Relaxed structures from a DFT study of Cl on S's site beside a vacancy of S in the same plane in free-standing monolayer 2H-MoS2

They can include metastable forms and reference structures, such as a clean host or a free molecule. Learned potentials proposed many of the starting structures, and made any amorphous part.

A slab (ClMo36S70, charge -1), relaxed in r2SCAN+rVV10:
107
Lattice="19.0338 0 0 -9.5169 16.4837 0 0 0 19" pbc="T T F"
S -1.589 4.579 7.837
S 1.676 4.578 7.849
S 3.178 1.841 7.947
S 12.661 1.818 7.942
S 15.868 1.843 7.932
S 14.253 4.587 7.909
S -3.187 7.295 7.92
S 0.014 7.324 7.874
S 3.2 7.34 7.938
S -1.594 10.061 7.949
S 1.592 10.081 7.948
S 6.348 1.828 7.967
S 9.505 1.827 7.965
S -0.059 1.893 8.024
S 4.792 4.583 7.954
S 7.942 4.583 7.976
S 11.1 4.584 7.968
S 6.363 7.336 7.978
S 9.524 7.334 7.99
S 12.686 7.329 7.976
S -4.765 10.067 7.978
S 4.772 10.09 7.979
S 7.941 10.086 8.001
S 11.103 10.08 8.002
S -6.358 12.827 8.002
S -3.184 12.816 7.979
S -0.006 12.817 7.968
S 3.179 12.827 7.979
S 6.355 12.837 7.999
S 9.516 12.835 8.013
S -7.967 15.589 8.001
S -4.774 15.569 7.985
S -1.596 15.562 7.973
S 1.579 15.561 7.968
S 4.771 15.578 7.983
S 7.942 15.59 8.006
Mo 0.059 5.414 9.319
Mo 15.876 5.393 9.427
Mo 3.154 0.02 9.534
Mo 6.339 0.003 9.53
Mo 12.681 0.003 9.52
Mo 15.867 0.036 9.537
Mo 7.929 2.746 9.527
Mo 11.095 2.745 9.514
Mo 14.257 2.746 9.479
Mo 1.614 2.829 9.451
Mo 4.763 2.751 9.514
Mo 17.288 2.892 9.491
Mo 3.187 5.502 9.483
Mo 6.354 5.498 9.528
Mo 9.525 5.493 9.536
Mo 12.7 5.489 9.515
Mo -1.584 8.191 9.464
Mo 1.585 8.227 9.47
Mo 4.765 8.248 9.52
Mo 7.937 8.247 9.546
Mo 11.112 8.24 9.546
Mo 14.286 8.218 9.513
Mo -3.169 10.973 9.523
Mo -0.003 10.972 9.508
Mo 3.167 10.988 9.525
Mo 6.347 11 9.549
Mo -4.762 13.738 9.544
Mo -1.591 13.729 9.528
Mo 1.581 13.733 9.527
Mo 4.758 13.749 9.543
Mo -0.007 16.48 9.523
Mo -0.016 0.029 9.552
Mo -6.338 10.986 9.551
Mo 9.521 10.997 9.562
Mo -7.935 13.756 9.565
Mo 7.929 13.756 9.565
S 1.537 4.606 11.029
S -3.119 7.204 11.012
S -0.022 7.181 10.96
S 3.155 7.324 11.045
S -1.578 10.011 11.046
S 6.339 1.836 11.081
S 9.515 1.829 11.077
S 12.684 1.84 11.058
S 3.144 1.877 11.053
S 15.823 1.933 11.092
S 14.342 4.546 11.051
S 4.748 4.585 11.066
S 7.934 4.576 11.086
S 11.123 4.57 11.079
S 6.339 7.326 11.088
S 9.525 7.32 11.099
S 12.716 7.309 11.083
S -4.735 10.043 11.087
S 1.569 10.036 11.059
S 4.748 10.072 11.086
S 7.929 10.076 11.108
S 11.115 10.069 11.109
S -6.338 12.823 11.107
S -3.168 12.805 11.086
S -0.005 12.799 11.074
S 3.162 12.818 11.086
S 6.334 12.832 11.108
S 9.516 12.833 11.12
S -7.94 15.606 11.106
S -4.769 15.583 11.088
S -1.59 15.564 11.081
S 1.581 15.567 11.078
S 4.756 15.597 11.087
S 7.92 15.603 11.107
Cl -0.101 1.96 11.163

A slab (ClMo36S70, charge -1), relaxed in HSE06:
107
Lattice="18.902 0 0 -9.451 16.3696 0 0 0 19" pbc="T T F"
S 15.753 1.827 7.946
S -1.579 4.547 7.856
S 1.668 4.542 7.875
S 14.155 4.559 7.93
S -3.167 7.244 7.94
S 0.014 7.275 7.894
S 3.158 1.829 7.968
S 6.304 1.816 7.987
S 9.438 1.815 7.984
S 12.569 1.805 7.959
S -0.061 1.886 8.042
S 4.76 4.552 7.975
S 7.887 4.553 7.996
S 11.023 4.555 7.988
S 3.178 7.29 7.959
S 6.32 7.286 7.998
S 9.458 7.285 8.01
S 12.597 7.28 7.996
S -4.734 9.999 7.998
S -1.584 9.991 7.968
S 1.581 10.012 7.966
S 4.739 10.021 7.998
S 7.885 10.018 8.02
S 11.025 10.012 8.021
S -6.315 12.739 8.022
S -3.163 12.728 7.998
S -0.007 12.729 7.987
S 3.156 12.739 7.998
S 6.311 12.75 8.019
S 9.449 12.748 8.032
S -7.914 15.483 8.021
S -4.742 15.461 8.005
S -1.587 15.454 7.991
S 1.566 15.452 7.986
S 4.737 15.47 8.003
S 7.887 15.484 8.027
Mo 0.06 5.377 9.331
Mo 15.767 5.356 9.44
Mo 3.132 0.021 9.546
Mo 6.295 0.003 9.541
Mo 12.591 0.003 9.529
Mo 15.756 0.036 9.55
Mo 4.732 2.732 9.527
Mo 7.874 2.728 9.538
Mo 11.016 2.726 9.524
Mo 14.154 2.724 9.486
Mo 1.609 2.806 9.473
Mo 17.151 2.871 9.498
Mo 3.166 5.466 9.497
Mo 6.311 5.462 9.54
Mo 9.459 5.457 9.548
Mo 12.612 5.453 9.528
Mo -1.576 8.134 9.475
Mo 1.575 8.172 9.481
Mo 4.733 8.193 9.532
Mo 14.185 8.162 9.525
Mo -3.149 10.897 9.534
Mo -0.003 10.896 9.518
Mo 3.145 10.913 9.536
Mo -1.582 13.634 9.538
Mo 1.568 13.637 9.537
Mo -0.008 16.366 9.534
Mo -0.019 0.031 9.564
Mo 7.882 8.192 9.558
Mo 11.034 8.185 9.559
Mo -6.296 10.912 9.562
Mo 6.303 10.926 9.561
Mo 9.455 10.923 9.574
Mo -4.73 13.643 9.554
Mo -7.881 13.662 9.577
Mo 4.724 13.654 9.554
Mo 7.873 13.662 9.577
S 1.528 4.58 11.034
S -0.02 7.134 10.963
S -3.1 7.157 11.016
S 3.133 7.277 11.05
S -1.568 9.942 11.049
S 6.296 1.824 11.084
S 9.449 1.816 11.079
S 12.594 1.828 11.059
S 3.13 1.862 11.061
S 15.703 1.92 11.099
Cl -0.097 1.96 11.144
S 7.88 4.545 11.09
S 11.046 4.539 11.082
S 14.242 4.511 11.054
S 4.717 4.555 11.071
S 6.295 7.278 11.092
S 9.459 7.271 11.103
S 12.627 7.26 11.088
S -4.703 9.975 11.09
S 1.558 9.967 11.062
S 4.715 10.004 11.09
S 7.874 10.008 11.112
S 11.037 10.001 11.113
S -6.295 12.736 11.11
S -3.147 12.716 11.088
S -0.006 12.71 11.076
S 3.139 12.73 11.089
S 6.289 12.745 11.112
S 9.45 12.746 11.123
S -7.885 15.5 11.109
S -4.736 15.475 11.091
S -1.58 15.456 11.084
S 1.568 15.459 11.08
S 4.72 15.489 11.09
S 7.863 15.496 11.112

A slab (ClMo36S70, charge -1), relaxed in HSE06:
107
Lattice="18.902 0 0 -9.451 16.3696 0 0 0 19" pbc="T T F"
S 15.742 1.815 7.92
S -1.593 4.532 7.871
S 1.615 4.53 7.908
S 14.149 4.541 7.908
S -3.162 7.301 7.902
S 0.007 7.282 7.904
S 0.01 1.811 7.971
S 3.163 1.823 7.965
S 6.306 1.819 7.983
S 9.445 1.818 7.98
S 12.587 1.814 7.961
S 4.735 4.549 7.979
S 11.017 4.549 7.973
S 7.876 4.55 7.99
S 3.157 7.277 7.971
S 6.304 7.277 7.994
S 9.449 7.278 7.994
S 12.596 7.281 7.972
S -4.732 10.014 7.976
S -1.576 10.016 7.96
S 1.578 10.009 7.971
S 4.729 10.007 7.994
S 7.878 10.006 8.004
S 11.024 10.008 7.998
S -6.307 12.736 8
S -3.155 12.739 7.984
S 0 12.738 7.98
S 3.154 12.734 7.992
S 6.306 12.735 8.002
S 9.452 12.733 8.008
S -7.895 15.459 7.998
S -4.731 15.462 7.99
S -1.578 15.462 7.985
S 1.572 15.459 7.981
S 4.73 15.459 7.982
S 7.891 15.459 7.998
Mo 17.295 2.761 9.42
Mo -0.005 5.419 9.379
Mo -3.149 5.462 9.397
Mo 0.001 0.003 9.54
Mo 3.141 0.009 9.532
Mo 6.3 0.003 9.533
Mo 9.45 0.001 9.53
Mo 12.601 0.005 9.521
Mo 15.76 0.017 9.515
Mo 4.73 2.728 9.527
Mo 7.877 2.728 9.533
Mo 11.025 2.729 9.519
Mo 14.179 2.736 9.482
Mo 1.598 2.75 9.488
Mo 3.141 5.455 9.508
Mo 6.299 5.456 9.537
Mo 9.455 5.455 9.535
Mo 12.611 5.453 9.502
Mo -4.715 8.18 9.503
Mo -1.576 8.166 9.473
Mo 1.563 8.174 9.497
Mo 4.722 8.183 9.533
Mo 7.876 8.184 9.546
Mo 11.031 8.183 9.535
Mo -6.297 10.912 9.54
Mo -3.15 10.912 9.52
Mo -0.002 10.911 9.517
Mo 3.144 10.91 9.534
Mo 6.299 10.914 9.548
Mo -4.726 13.644 9.539
Mo -1.577 13.642 9.53
Mo 1.573 13.643 9.532
Mo 4.726 13.648 9.54
Mo 9.453 10.913 9.553
Mo -7.875 13.646 9.555
Mo 7.877 13.646 9.553
S 15.773 1.902 11.03
S 1.493 4.56 11.027
S 14.255 4.553 11.014
S -3.108 7.208 11.015
S -0.045 7.179 10.998
S -1.573 9.971 11.045
S 3.144 1.839 11.061
S 6.302 1.821 11.08
S 9.458 1.821 11.075
S 12.616 1.834 11.051
Cl -0.04 1.914 11.129
S 4.706 4.55 11.073
S 7.878 4.546 11.083
S 11.05 4.546 11.068
S 3.124 7.268 11.058
S 6.292 7.272 11.087
S 9.46 7.27 11.086
S 12.627 7.262 11.059
S -4.709 9.983 11.07
S 1.556 9.979 11.065
S 4.714 9.998 11.085
S 7.874 10.001 11.096
S 11.037 9.996 11.091
S -6.292 12.729 11.091
S -3.147 12.724 11.077
S -0.003 12.724 11.073
S 3.145 12.732 11.082
S 6.294 12.736 11.094
S 9.452 12.733 11.102
S -7.876 15.475 11.091
S -4.73 15.469 11.081
S -1.575 15.461 11.078
S 1.579 15.466 11.075
S 4.732 15.486 11.073
S 7.864 15.479 11.081

A slab (ClMo36S70, charge -2, net moment 1 μB), relaxed in r2SCAN+rVV10:
107
Lattice="19.0338 0 0 -9.5169 16.4837 0 0 0 19" pbc="T T F"
S 1.65 4.625 7.745
S -1.596 4.535 7.81
S -3.182 7.334 7.838
S -0.002 7.338 7.814
S -0.015 1.818 7.917
S 3.181 1.819 7.85
S 6.357 1.824 7.887
S 9.516 1.827 7.903
S 12.685 1.822 7.895
S 15.889 1.836 7.896
S 4.778 4.586 7.874
S 7.941 4.58 7.907
S 11.105 4.577 7.904
S 14.261 4.568 7.851
S 3.186 7.347 7.876
S 6.353 7.334 7.91
S 9.522 7.328 7.923
S 12.69 7.327 7.907
S -4.763 10.078 7.91
S -1.59 10.086 7.884
S 1.588 10.086 7.89
S 4.764 10.085 7.918
S 7.935 10.079 7.936
S 11.103 10.077 7.933
S -6.354 12.824 7.936
S -3.179 12.827 7.914
S -0.001 12.829 7.908
S 3.177 12.828 7.922
S 6.35 12.828 7.939
S 9.516 12.823 7.947
S -7.961 15.565 7.94
S -4.771 15.564 7.913
S -1.588 15.566 7.908
S 1.587 15.566 7.912
S 4.771 15.573 7.924
S 7.944 15.571 7.948
Mo 1.574 2.872 9.295
Mo 0.036 5.433 9.28
Mo -3.152 5.482 9.344
Mo 4.762 2.749 9.417
Mo -1.586 2.792 9.424
Mo 14.277 2.755 9.432
Mo 3.166 5.502 9.407
Mo 12.707 5.488 9.445
Mo -4.741 8.23 9.444
Mo -1.59 8.22 9.4
Mo 1.574 8.231 9.413
Mo -0.002 10.987 9.448
Mo 3.154 0.001 9.46
Mo 6.34 0.004 9.457
Mo 9.515 0 9.463
Mo 12.688 0.003 9.466
Mo 15.87 0.014 9.478
Mo 7.929 2.743 9.456
Mo 11.103 2.742 9.456
Mo 6.345 5.494 9.453
Mo 9.525 5.489 9.468
Mo 4.755 8.243 9.457
Mo 7.932 8.239 9.479
Mo 11.112 8.237 9.476
Mo -6.337 10.985 9.483
Mo -3.168 10.988 9.458
Mo 3.164 10.987 9.467
Mo 6.342 10.99 9.487
Mo 9.52 10.987 9.496
Mo -7.933 13.738 9.502
Mo -4.757 13.741 9.477
Mo -1.588 13.737 9.466
Mo 1.583 13.738 9.47
Mo 4.757 13.744 9.485
Mo 7.929 13.738 9.503
Mo 9.508 16.477 9.506
S 3.099 1.902 10.922
S -0.037 7.203 10.909
S 6.325 1.84 11.003
S 9.515 1.833 11.015
S 12.7 1.845 11.003
S 15.877 1.92 10.996
S 1.501 4.582 10.962
S 4.731 4.573 10.979
S 7.927 4.573 11.013
S 11.127 4.572 11.013
S 14.365 4.582 10.971
S -3.116 7.247 10.963
S 3.143 7.312 10.982
S 6.332 7.316 11.019
S 9.524 7.315 11.029
S 12.72 7.309 11.009
S -4.735 10.049 11.019
S -1.579 10.034 10.986
S 1.565 10.04 11
S 4.743 10.064 11.025
S 7.927 10.065 11.042
S 11.116 10.062 11.04
S -6.331 12.817 11.041
S -3.166 12.814 11.024
S -0.005 12.81 11.017
S 3.162 12.817 11.029
S 6.333 12.82 11.046
S -7.923 15.582 11.045
S -4.767 15.588 11.019
S -1.592 15.572 11.017
S 1.583 15.572 11.022
S 4.758 15.59 11.033
S 9.518 12.817 11.058
S 7.913 15.571 11.051
Cl -0.142 1.821 11.255

A slab (ClMo36S70, charge -2, net moment 3 μB), relaxed in r2SCAN+rVV10:
107
Lattice="19.0338 0 0 -9.5169 16.4837 0 0 0 19" pbc="T T F"
S 15.873 1.844 7.825
S -1.594 4.553 7.776
S 1.62 4.556 7.814
S 14.257 4.576 7.806
S -3.179 7.34 7.795
S 0.002 7.336 7.789
S -1.588 10.087 7.839
S -7.898 15.545 7.82
S 7.906 15.546 7.818
S 0.011 1.83 7.874
S 6.337 1.835 7.882
S 9.506 1.832 7.874
S 12.677 1.829 7.85
S 3.159 1.851 7.881
S 4.766 4.575 7.872
S 7.93 4.578 7.883
S 11.098 4.579 7.866
S 3.175 7.327 7.853
S 6.347 7.322 7.877
S 9.518 7.323 7.879
S 12.689 7.325 7.861
S -4.757 10.074 7.857
S 1.585 10.079 7.85
S 4.755 10.075 7.869
S 7.93 10.069 7.875
S 11.107 10.069 7.872
S -6.333 12.811 7.863
S -3.173 12.829 7.864
S -0.003 12.83 7.862
S 3.167 12.824 7.867
S 6.334 12.814 7.863
S 9.518 12.814 7.863
S -4.758 15.576 7.873
S -1.591 15.574 7.874
S 1.577 15.57 7.867
S 4.754 15.573 7.858
Mo -3.158 5.493 9.303
Mo -0.003 5.473 9.285
Mo 9.517 16.431 9.315
Mo 3.164 0.007 9.419
Mo 6.342 0.001 9.433
Mo 9.513 0.001 9.428
Mo 12.685 0.003 9.413
Mo 15.866 0.016 9.397
Mo 7.927 2.746 9.436
Mo 11.102 2.746 9.418
Mo -1.589 2.786 9.357
Mo 1.57 2.785 9.426
Mo 4.752 2.752 9.437
Mo 14.276 2.761 9.382
Mo 3.167 5.5 9.405
Mo 6.341 5.493 9.435
Mo 9.522 5.492 9.433
Mo 12.704 5.49 9.404
Mo -4.742 8.233 9.398
Mo -1.589 8.23 9.365
Mo 1.571 8.235 9.387
Mo 4.752 8.243 9.42
Mo 7.931 8.241 9.433
Mo 11.111 8.239 9.425
Mo -6.336 10.984 9.422
Mo -3.169 10.99 9.409
Mo -0.004 10.99 9.405
Mo 3.163 10.988 9.419
Mo 6.34 10.99 9.425
Mo 9.519 10.988 9.424
Mo -7.919 13.734 9.407
Mo -4.757 13.738 9.423
Mo -1.588 13.739 9.423
Mo 1.581 13.739 9.422
Mo 4.755 13.742 9.419
Mo 7.92 13.739 9.405
S 15.882 1.902 10.928
S 1.518 4.628 10.94
S 14.364 4.583 10.928
S -0.049 7.243 10.904
S -3.121 7.255 10.923
S -1.585 10.046 10.944
S -7.962 15.59 10.947
S 7.942 15.603 10.94
S 3.147 1.842 10.974
S 6.339 1.831 10.991
S 9.522 1.832 10.983
S 12.706 1.842 10.956
S 4.737 4.588 10.985
S 7.932 4.579 10.99
S 11.128 4.576 10.976
S 3.146 7.33 10.957
S 6.335 7.33 10.984
S 9.526 7.325 10.985
S 12.717 7.316 10.963
S -4.74 10.055 10.967
S 1.566 10.054 10.961
S 4.747 10.074 10.976
S 7.931 10.078 10.982
S 11.111 10.072 10.979
S -6.343 12.821 10.975
S -3.172 12.814 10.974
S -0.003 12.813 10.972
S 3.169 12.822 10.974
S 6.343 12.831 10.974
S 9.516 12.833 10.962
S -4.771 15.571 10.979
S -1.587 15.565 10.985
S 1.59 15.571 10.977
S 4.769 15.589 10.964
Cl -0.073 2.137 11.224

A slab (ClMo36S70, charge -2, net moment 1 μB), relaxed in r2SCAN+rVV10:
107
Lattice="19.0338 0 0 -9.5169 16.4837 0 0 0 19" pbc="T T F"
S -1.587 4.571 7.794
S 1.662 4.576 7.799
S 14.247 4.575 7.837
S -3.178 7.313 7.838
S 0.013 7.334 7.807
S 3.165 1.848 7.893
S 6.34 1.83 7.905
S 9.502 1.827 7.902
S 12.663 1.82 7.881
S 15.867 1.847 7.872
S -0.038 1.877 7.949
S 4.784 4.579 7.89
S 7.936 4.579 7.91
S 11.096 4.579 7.898
S 3.193 7.34 7.869
S 6.357 7.331 7.905
S 9.521 7.328 7.913
S 12.689 7.324 7.897
S -4.757 10.065 7.895
S -1.588 10.071 7.873
S 1.59 10.084 7.876
S 4.764 10.087 7.902
S 7.934 10.08 7.914
S 11.106 10.074 7.912
S -6.339 12.814 7.905
S -3.175 12.819 7.9
S -0.004 12.823 7.896
S 3.171 12.827 7.904
S 6.339 12.827 7.908
S 9.515 12.827 7.91
S -7.91 15.56 7.867
S -4.76 15.571 7.906
S -1.593 15.565 7.905
S 1.575 15.563 7.901
S 4.759 15.578 7.907
S 7.906 15.568 7.88
Mo 0.055 5.44 9.27
Mo 15.864 5.429 9.346
Mo 3.163 0.011 9.45
Mo 11.092 2.744 9.449
Mo 14.259 2.747 9.418
Mo 1.596 2.837 9.417
Mo 17.328 2.863 9.433
Mo 3.185 5.507 9.418
Mo 12.698 5.486 9.44
Mo -4.743 8.221 9.433
Mo -1.581 8.208 9.394
Mo 1.581 8.236 9.403
Mo 4.762 8.25 9.446
Mo -3.167 10.978 9.445
Mo -0.002 10.98 9.436
Mo 9.52 16.45 9.37
Mo 6.342 -0.001 9.461
Mo 12.676 0 9.452
Mo 15.858 0.031 9.458
Mo 7.925 2.745 9.462
Mo 4.755 2.752 9.454
Mo 6.349 5.497 9.46
Mo 9.522 5.493 9.464
Mo 7.935 8.246 9.467
Mo 11.112 8.239 9.463
Mo -6.334 10.983 9.461
Mo 3.165 10.99 9.451
Mo 6.344 10.999 9.465
Mo 9.52 10.994 9.466
Mo -7.922 13.745 9.453
Mo -4.756 13.735 9.459
Mo -1.59 13.731 9.456
Mo 1.579 13.735 9.456
Mo 4.754 13.745 9.462
Mo 7.919 13.751 9.456
Mo -0.008 16.479 9.459
S -3.12 7.223 10.942
S -0.026 7.206 10.904
S 6.333 1.833 11.015
S 9.513 1.829 11.012
S 12.685 1.838 10.992
S 3.138 1.861 10.989
S 15.828 1.913 11.013
S 1.544 4.631 10.97
S 4.744 4.588 11.003
S 7.931 4.578 11.017
S 11.121 4.573 11.008
S 14.343 4.561 10.975
S 3.155 7.333 10.976
S 6.338 7.331 11.013
S 9.525 7.325 11.02
S 12.716 7.312 11.001
S -4.736 10.046 11.003
S -1.58 10.025 10.974
S 1.568 10.045 10.989
S 4.75 10.076 11.009
S 7.932 10.081 11.021
S 11.113 10.073 11.018
S -6.341 12.822 11.014
S -3.171 12.806 11.009
S -0.006 12.803 11.005
S 3.164 12.819 11.012
S 6.342 12.836 11.02
S 9.517 12.84 11.008
S -7.955 15.601 10.993
S -4.771 15.575 11.009
S -1.591 15.561 11.015
S 1.58 15.566 11.012
S 4.756 15.59 11.01
S 7.946 15.617 10.991
Cl -0.119 2.139 11.206

A slab (ClMo36S70, charge -1, net moment 2 μB), relaxed in HSE06:
107
Lattice="18.902 0 0 -9.451 16.3696 0 0 0 19" pbc="T T F"
S 15.743 1.818 7.929
S -1.591 4.526 7.87
S 1.615 4.527 7.914
S 14.148 4.54 7.913
S -3.161 7.296 7.908
S 0.002 7.281 7.908
S 0.012 1.808 7.977
S 3.158 1.825 7.974
S 6.304 1.82 7.983
S 9.443 1.818 7.979
S 12.585 1.813 7.962
S 4.734 4.548 7.979
S 11.017 4.549 7.973
S 7.875 4.55 7.988
S 3.155 7.275 7.972
S 6.303 7.277 7.991
S 9.449 7.278 7.992
S 12.596 7.279 7.972
S -4.731 10.011 7.975
S -1.578 10.016 7.959
S 1.576 10.006 7.971
S 4.727 10.007 7.992
S 7.877 10.007 8.002
S 11.024 10.008 7.996
S -6.307 12.735 7.999
S -3.157 12.74 7.982
S -0.001 12.738 7.979
S 3.153 12.734 7.991
S 6.305 12.735 8.002
S 9.451 12.734 8.008
S -7.894 15.458 8
S -4.733 15.463 7.99
S -1.58 15.463 7.983
S 1.572 15.459 7.981
S 4.731 15.461 7.984
S 7.891 15.46 8
Mo 17.304 2.761 9.429
Mo -0.004 5.416 9.386
Mo -3.145 5.453 9.399
Mo 0 -0.001 9.543
Mo 3.14 0.009 9.535
Mo 6.298 0.004 9.533
Mo 9.448 0.002 9.529
Mo 12.599 0.005 9.523
Mo 15.761 0.017 9.519
Mo 4.73 2.73 9.529
Mo 7.876 2.729 9.532
Mo 11.023 2.728 9.519
Mo 14.171 2.737 9.486
Mo 1.591 2.754 9.497
Mo 3.142 5.454 9.51
Mo 6.299 5.456 9.536
Mo 9.454 5.455 9.533
Mo 12.609 5.453 9.503
Mo -4.715 8.178 9.503
Mo -1.58 8.17 9.475
Mo 1.562 8.171 9.497
Mo 4.721 8.182 9.531
Mo 7.875 8.184 9.543
Mo 11.03 8.183 9.534
Mo -6.297 10.911 9.539
Mo -3.15 10.913 9.519
Mo -0.004 10.911 9.516
Mo 3.143 10.91 9.533
Mo 6.298 10.914 9.546
Mo -4.727 13.645 9.538
Mo -1.578 13.643 9.529
Mo 1.572 13.643 9.531
Mo 4.725 13.648 9.54
Mo 9.452 10.913 9.551
Mo -7.875 13.645 9.555
Mo 7.876 13.645 9.554
S 15.771 1.904 11.031
S 1.496 4.564 11.032
S 14.253 4.554 11.019
S -3.108 7.203 11.017
S -0.049 7.18 10.999
S -1.575 9.974 11.046
S 3.144 1.84 11.063
S 6.302 1.822 11.08
S 9.455 1.821 11.075
S 12.611 1.833 11.055
Cl -0.041 1.905 11.13
S 7.878 4.546 11.081
S 11.048 4.546 11.068
S 4.709 4.551 11.075
S 3.124 7.269 11.059
S 6.292 7.273 11.084
S 9.459 7.271 11.084
S 12.625 7.262 11.059
S -4.708 9.982 11.069
S 1.555 9.978 11.063
S 4.713 9.998 11.083
S 7.873 10 11.094
S 11.036 9.995 11.089
S -6.291 12.727 11.091
S -3.147 12.725 11.076
S -0.004 12.724 11.072
S 3.143 12.732 11.081
S 6.292 12.735 11.093
S 9.451 12.731 11.102
S -7.875 15.471 11.094
S -4.73 15.468 11.081
S -1.576 15.461 11.077
S 1.576 15.465 11.075
S 4.731 15.485 11.075
S 7.863 15.476 11.085

A slab (ClMo36S70, charge -2, net moment 1 μB), relaxed in HSE06:
107
Lattice="18.902 0 0 -9.451 16.3696 0 0 0 19" pbc="T T F"
S 1.632 4.598 7.744
S 3.182 1.789 7.836
S -1.588 4.502 7.81
S 14.157 4.538 7.847
S -3.16 7.291 7.839
S -0.003 7.301 7.815
S -0.007 1.801 7.911
S 6.32 1.809 7.883
S 9.452 1.814 7.901
S 12.595 1.81 7.893
S 15.779 1.823 7.895
S 7.886 4.55 7.903
S 11.026 4.548 7.901
S 4.746 4.555 7.87
S 3.163 7.302 7.874
S 6.31 7.287 7.907
S 9.456 7.281 7.921
S 12.601 7.28 7.907
S -4.73 10.012 7.914
S -1.58 10.021 7.889
S 1.577 10.021 7.892
S 4.731 10.019 7.917
S 7.881 10.012 7.936
S 11.027 10.01 7.935
S -6.309 12.736 7.941
S -3.156 12.738 7.918
S 0 12.741 7.91
S 3.155 12.741 7.922
S 6.307 12.741 7.939
S 9.451 12.736 7.95
S -7.908 15.458 7.947
S -4.734 15.452 7.915
S -1.575 15.457 7.909
S 1.577 15.459 7.912
S 4.738 15.465 7.923
S 7.894 15.466 7.953
Mo 1.594 2.83 9.274
Mo -3.136 5.448 9.332
Mo 0.019 5.417 9.276
Mo 6.3 0.004 9.449
Mo 4.736 2.728 9.403
Mo 7.877 2.725 9.445
Mo 11.026 2.726 9.446
Mo 14.173 2.738 9.421
Mo -1.565 2.769 9.412
Mo 3.143 5.468 9.392
Mo 6.301 5.458 9.44
Mo 12.614 5.452 9.435
Mo -4.71 8.176 9.437
Mo -1.578 8.171 9.397
Mo 1.565 8.179 9.407
Mo 4.723 8.189 9.447
Mo -0.002 10.914 9.444
Mo 3.138 -0.001 9.453
Mo 9.45 0.001 9.455
Mo 12.601 0.004 9.457
Mo 15.759 0.012 9.47
Mo 18.893 -0.001 9.509
Mo 9.457 5.453 9.457
Mo 7.877 8.184 9.469
Mo 11.033 8.182 9.468
Mo -6.294 10.91 9.479
Mo -3.147 10.914 9.455
Mo 3.144 10.914 9.46
Mo 6.298 10.916 9.479
Mo 9.454 10.913 9.49
Mo -7.878 13.644 9.498
Mo -4.723 13.645 9.474
Mo -1.576 13.643 9.461
Mo 1.573 13.645 9.463
Mo 4.724 13.65 9.477
Mo 7.874 13.642 9.496
S 3.093 1.885 10.909
S 1.491 4.544 10.924
S -3.097 7.199 10.948
S -0.035 7.167 10.902
S 6.284 1.83 10.983
S 9.45 1.823 10.996
S 12.61 1.834 10.986
S 15.763 1.906 10.973
S 4.697 4.543 10.955
S 7.87 4.543 10.993
S 11.048 4.543 10.994
S 14.259 4.553 10.953
S 3.122 7.26 10.963
S 6.288 7.265 10.999
S 9.457 7.265 11.011
S 12.629 7.26 10.993
S -4.703 9.98 11.006
S -1.568 9.969 10.975
S 1.558 9.974 10.986
S 4.711 9.995 11.009
S 7.871 9.996 11.026
S 11.037 9.993 11.026
S -6.287 12.729 11.029
S -3.143 12.727 11.012
S -0.003 12.724 11.003
S 3.141 12.731 11.013
S 6.288 12.731 11.031
S 9.451 12.729 11.044
S -7.862 15.475 11.032
S -4.729 15.48 11.005
S -1.579 15.467 11.002
S 1.573 15.467 11.006
S 4.724 15.483 11.017
S 7.854 15.461 11.037
Cl -0.164 1.799 11.256
